Relaxed surfaces of TaTi3C4 (C2/m)

Miller indices refer to the conventional cell with roughly a = 10.2 Å, b = 3.1 Å, c = 5.3 Å, beta = 100.0°. A slab's termination, or an adsorbate's site, needn't be the most stable one. Unless it was free, the lattice is the bulk crystal's, which may come from another functional.

A (31-1) slab (16 C, 4 Ta and 12 Ti atoms), relaxed in RPBE:
32
Lattice="6.2183 0 0 3.1029 6.2166 0 0 0 21.5201" pbc="T T F"
C 3.113 0.002 7.421
C 6.216 0 7.418
C 3.102 3.103 7.417
C 6.222 3.104 7.421
Ti 1.561 1.565 7.555
Ti 4.657 1.552 7.558
Ta 4.667 4.654 7.562
Ti 7.766 4.652 7.558
C 4.651 1.561 9.641
C 4.671 4.653 9.643
Ti 3.114 0.005 9.681
Ta 6.212 0.005 9.678
C 1.562 1.565 9.65
Ti 3.092 3.089 9.693
Ti 6.231 3.118 9.685
C 7.759 4.655 9.653
Ti 1.547 1.551 11.839
Ta 4.667 1.552 11.842
Ti 4.671 4.684 11.827
Ti 7.751 4.655 11.835
C 3.093 3.12 11.877
C 6.223 3.118 11.867
C 3.113 6.212 11.88
C 6.202 6.208 11.87
Ti 0.004 0.004 13.962
Ta 3.097 3.119 13.958
Ti 6.216 3.121 13.962
Ti 6.203 6.208 13.965
C 1.548 1.555 14.1
C 4.663 1.556 14.102
C 4.662 4.67 14.103
C 7.76 4.669 14.099

A (31-1) slab with H added as an adsorbate (16 C, 1 H, 4 Ta and 12 Ti atoms), relaxed in RPBE with the first 16 atoms held:
33
Lattice="6.2183 0 0 3.1029 6.2166 0 0 0 21.5201" pbc="T T F"
C 3.113 0.002 6.171
C 6.216 0 6.168
C 3.102 3.103 6.167
C 6.222 3.104 6.171
Ti 1.561 1.565 6.305
Ti 4.657 1.552 6.308
Ta 4.667 4.654 6.312
Ti 7.766 4.652 6.308
Ti 3.114 0.005 8.431
Ta 6.212 0.005 8.428
C 1.562 1.565 8.4
C 4.651 1.561 8.391
Ti 3.092 3.089 8.443
Ti 6.231 3.118 8.435
C 4.671 4.653 8.393
C 7.759 4.655 8.403
Ti 1.545 1.546 10.577
Ta 4.668 1.555 10.583
C 3.093 3.121 10.629
C 6.229 3.117 10.622
Ti 7.75 4.649 10.568
Ti 4.673 4.69 10.561
C 3.116 6.216 10.631
C 6.2 6.213 10.624
Ta 3.132 3.151 12.692
Ti 6.19 3.158 12.695
Ti 6.245 6.189 12.696
Ti 9.294 6.205 12.687
C 4.667 1.567 12.838
C 7.769 4.697 12.836
C 4.671 4.67 12.857
C 1.553 1.578 12.96
H 1.35 1.238 14.017

A (101) slab (16 C, 4 Ta and 12 Ti atoms), relaxed in RPBE:
32
Lattice="3.1121 0 0 0 12.4339 0 0 0 21.529" pbc="T T F"
C 1.556 1.548 7.414
C 1.556 4.676 7.423
C 1.556 7.774 7.439
C 1.556 10.878 7.432
Ti 0 0 7.557
Ta 0 3.112 7.585
Ti 0 6.236 7.569
Ti 0 9.313 7.552
C 0 6.222 9.647
C 0 0.018 9.657
Ti 1.556 1.539 9.719
C 0 3.113 9.651
Ti 1.556 4.689 9.693
Ti 1.556 7.782 9.669
C 0 9.308 9.656
Ta 1.556 10.871 9.679
Ti 0 3.13 11.81
Ta 0 6.231 11.85
Ti 0 12.414 11.836
C 1.556 1.556 11.878
C 1.556 4.651 11.872
C 1.556 7.794 11.873
Ti 0 9.321 11.86
C 1.556 10.881 11.882
Ta 1.556 1.557 13.944
Ti 1.556 4.669 13.972
Ti 1.556 7.79 13.977
Ti 1.556 10.867 13.96
C 0 3.121 14.115
C 0 6.225 14.097
C 0 9.328 14.09
C 0 12.427 14.106

A (101) slab with H added as an adsorbate (32 C, 1 H, 8 Ta and 24 Ti atoms), relaxed in RPBE with the first 32 atoms held:
65
Lattice="6.2242 0 0 0 12.4339 0 0 0 21.529" pbc="T T F"
C 1.556 1.548 6.164
C 4.668 1.548 6.164
C 1.556 4.676 6.173
C 4.668 4.676 6.173
C 1.556 7.774 6.189
C 4.668 7.774 6.189
C 1.556 10.878 6.182
C 4.668 10.878 6.182
Ti 0 0 6.307
Ti 3.112 0 6.307
Ta 0 3.112 6.335
Ta 3.112 3.112 6.335
Ti 0 6.236 6.319
Ti 3.112 6.236 6.319
Ti 0 9.313 6.302
Ti 3.112 9.313 6.302
C 0 0.018 8.407
C 3.112 0.018 8.407
C 0 3.113 8.401
C 3.112 3.113 8.401
Ti 1.556 4.689 8.443
Ti 4.668 4.689 8.443
C 0 6.222 8.397
C 3.112 6.222 8.397
Ti 1.556 7.782 8.419
Ti 4.668 7.782 8.419
C 0 9.308 8.406
C 3.112 9.308 8.406
Ta 1.556 10.871 8.429
Ta 4.668 10.871 8.429
Ti 1.556 1.539 8.469
Ti 4.668 1.539 8.469
C 1.556 1.559 10.626
C 4.668 1.559 10.626
Ti 0 3.132 10.557
Ti 3.112 3.132 10.557
C 1.556 4.649 10.621
C 4.668 4.649 10.621
Ta 0 6.225 10.597
Ta 3.112 6.219 10.585
C 1.554 7.795 10.632
C 4.67 7.795 10.632
Ti 0 9.322 10.62
Ti 3.112 9.32 10.609
C 1.553 10.882 10.64
C 4.671 10.882 10.64
Ti 0 12.42 10.584
Ti 3.112 12.427 10.574
Ta 1.553 1.568 12.69
Ta 4.671 1.568 12.69
Ti 1.552 4.663 12.719
Ti 4.672 4.663 12.719
Ti 1.59 7.752 12.715
Ti 4.634 7.752 12.715
Ti 1.589 10.905 12.695
Ti 4.635 10.905 12.695
C 0 6.213 12.847
C 3.112 6.228 12.849
C 3.112 9.329 12.833
C 0 0.007 12.855
C 0 3.126 12.862
C 3.112 3.125 12.869
C 0 9.331 12.908
C 3.112 12.43 12.857
H 0 9.304 14.032
